Relaxed structures: P63mc AlN(0001)B on R-3m Ca2Pt3O8(0001)

4 cells of AlN(0001)B on 1 of Ca2Pt3O8(0001), with [11-20] along [1-210]; the film is strained by +0.4% and +0.4% in the plane and −0.2% along its normal. The learned potential PET-MAD placed the film on the substrate, for up to three pairs of terminations. DFT then relaxed up to 6 Å on each side of the interface, with the rest of the substrate held and the rest of the film rigid, and the same atoms of each slab alone.

The interface (36 Al, 10 Ca, 36 N, 40 O and 15 Pt atoms), relaxed in r2SCAN+rVV10:
137
Lattice="6.2275 0 0 -3.1138 5.3932 0 0 0 60.48" pbc="T T F"
Ca 6.223 0.005 7.251
O 1.746 1.011 7.895
O 4.475 1.016 7.892
O 3.114 3.379 7.894
O 0.001 3.599 7.971
Pt 3.113 0.012 8.96
Pt 1.563 2.697 8.96
Pt 4.664 2.698 8.959
O 3.111 1.802 9.949
O -0.001 1.978 10.035
O -1.403 4.41 10.038
O 1.402 4.41 10.036
Ca 0 0.002 11.22
Ca 0 3.596 11.826
O 0 1.61 12.973
O -1.72 4.588 12.973
O 1.72 4.588 12.973
O 3.114 1.798 13.101
Pt 1.557 0.899 14.064
Pt 4.671 0.899 14.064
Pt 3.114 3.595 14.064
O 0 0 15.028
O 3.114 0.188 15.156
O 1.72 2.603 15.156
O 4.508 2.603 15.156
Ca 0 3.595 16.289
Ca 3.114 1.798 16.942
O -1.394 2.791 18.076
O 1.394 2.791 18.076
O 0 5.205 18.076
O 0 0 18.204
Pt 0 1.798 19.167
Pt -1.557 4.494 19.167
Pt 1.557 4.494 19.167
O 0 3.595 20.131
O 1.394 0.805 20.259
O 4.833 0.805 20.259
O 3.114 3.783 20.259
Ca 3.114 1.798 21.393
Ca 0 0 22.045
O 1.72 0.993 23.179
O 4.508 0.993 23.179
O 3.114 3.408 23.179
O 0 3.595 23.307
Pt 3.114 0 24.27
Pt -1.557 2.697 24.27
Pt 1.557 2.697 24.27
O 3.114 1.798 25.234
O 0 1.986 25.362
O -1.394 4.4 25.362
O 1.394 4.4 25.362
Ca 0.001 0.001 26.472
Ca 0.003 3.598 27.094
O 0.006 1.616 28.287
O -1.712 4.593 28.287
O 1.721 4.591 28.288
O 3.119 1.804 28.394
Pt 1.563 0.904 29.373
Pt 4.677 0.904 29.373
Pt 3.12 3.602 29.372
O 0.006 0.005 30.341
O 3.12 0.34 30.53
O 1.852 2.536 30.529
O 4.389 2.536 30.528
Ca 0.007 3.602 31.129
Al 3.122 1.806 31.911
N 1.674 0.971 33.079
N 4.571 0.971 33.079
N 3.123 3.479 33.079
N 0.009 3.605 33.346
Al 0.009 0.009 33.471
Al -1.527 2.718 33.836
Al 1.545 2.718 33.836
Al 0.009 5.378 33.836
N 0.01 0.01 35.525
N 3.123 0.018 35.706
N -1.555 2.702 35.706
N 1.574 2.702 35.706
Al 1.549 0.899 36.228
Al 4.697 0.899 36.228
Al 0.009 3.605 36.244
Al 3.123 3.625 36.228
N 1.567 0.909 38.135
N 4.68 0.909 38.135
N 0.01 3.605 38.135
N 3.123 3.605 38.135
Al 0.009 0.009 38.718
Al 3.123 0.009 38.718
Al -1.548 2.706 38.718
Al 1.566 2.706 38.718
N 0.008 0.009 40.617
N 3.122 0.009 40.617
N -1.549 2.706 40.617
N 1.565 2.706 40.617
Al 1.566 0.909 41.198
Al 4.679 0.909 41.198
Al 0.009 3.605 41.198
Al 3.122 3.605 41.198
N 1.567 0.909 43.097
N 4.68 0.909 43.097
N 0.01 3.605 43.097
N 3.123 3.605 43.097
Al 0.009 0.009 43.679
Al 3.123 0.009 43.679
Al -1.548 2.706 43.679
Al 1.566 2.706 43.679
N 0.008 0.009 45.579
N 3.122 0.009 45.579
N -1.549 2.706 45.579
N 1.565 2.706 45.579
Al 1.566 0.909 46.16
Al 4.679 0.909 46.16
Al 0.009 3.605 46.16
Al 3.122 3.605 46.16
N 1.567 0.909 48.059
N 4.68 0.909 48.059
N 0.01 3.605 48.059
N 3.123 3.605 48.059
Al 0.009 0.009 48.641
Al 3.123 0.009 48.641
Al -1.548 2.706 48.641
Al 1.566 2.706 48.641
N 3.124 0.009 50.505
N 0.01 0.007 50.553
N -1.548 2.707 50.552
N 1.569 2.706 50.553
Al 3.124 3.605 51.036
Al 1.606 0.885 51.161
Al 4.641 0.886 51.158
Al 0.01 3.651 51.16
N 1.517 0.932 53.014
N 4.718 0.931 53.013
N 0.007 3.553 53.015
N 3.121 3.604 53.046
Al 0.004 0.042 53.261
Al -1.521 2.687 53.259
Al 1.535 2.687 53.259

The strained slab of P63mc AlN(0001)B alone (36 Al and 36 N atoms), relaxed in r2SCAN+rVV10:
72
Lattice="6.2275 0 0 -3.1138 5.3932 0 0 0 34.56" pbc="T T F"
Al 1.57 4.511 6.75
N 4.683 0.788 7.624
N 0.124 3.676 7.623
N 3.015 3.676 7.623
N 1.57 0.916 7.83
Al -1.544 2.714 8.017
Al 0.101 0.068 8.359
Al 3.038 0.068 8.359
Al 1.569 2.611 8.359
N -1.544 2.713 10.03
N 0.005 0.012 10.226
N 3.134 0.012 10.226
N 1.57 2.722 10.226
Al 1.569 0.915 10.775
Al 4.683 0.929 10.754
Al 0.001 3.605 10.754
Al 3.138 3.605 10.754
N 1.57 0.915 12.658
N 4.683 0.915 12.658
N 0.013 3.612 12.658
N 3.126 3.612 12.658
Al 0.012 0.016 13.24
Al 3.126 0.016 13.24
Al -1.545 2.712 13.24
Al 1.569 2.712 13.24
N 0.011 0.016 15.139
N 3.125 0.016 15.139
N -1.546 2.713 15.139
N 1.568 2.713 15.139
Al 1.569 0.915 15.72
Al 4.682 0.915 15.72
Al 0.012 3.612 15.72
Al 3.125 3.612 15.72
N 1.57 0.915 17.619
N 4.683 0.915 17.619
N 0.013 3.612 17.619
N 3.126 3.612 17.619
Al 0.012 0.016 18.202
Al 3.126 0.016 18.202
Al -1.545 2.712 18.202
Al 1.569 2.712 18.202
N 0.011 0.016 20.101
N 3.125 0.016 20.101
N -1.546 2.713 20.101
N 1.568 2.713 20.101
Al 1.569 0.915 20.682
Al 4.682 0.915 20.682
Al 0.012 3.612 20.682
Al 3.125 3.612 20.682
N 1.57 0.915 22.581
N 4.683 0.915 22.581
N 0.013 3.612 22.581
N 3.126 3.612 22.581
Al 0.012 0.016 23.163
Al 3.126 0.016 23.163
Al -1.545 2.712 23.163
Al 1.569 2.712 23.163
N 3.127 0.016 25.028
N 0.013 0.013 25.075
N -1.545 2.713 25.075
N 1.572 2.713 25.076
Al 3.127 3.611 25.558
Al 1.609 0.891 25.683
Al 4.644 0.892 25.681
Al 0.013 3.658 25.682
N 1.52 0.939 27.536
N 4.721 0.938 27.536
N 0.01 3.559 27.537
N 3.124 3.61 27.569
Al 0.007 0.048 27.783
Al -1.518 2.693 27.781
Al 1.538 2.694 27.781
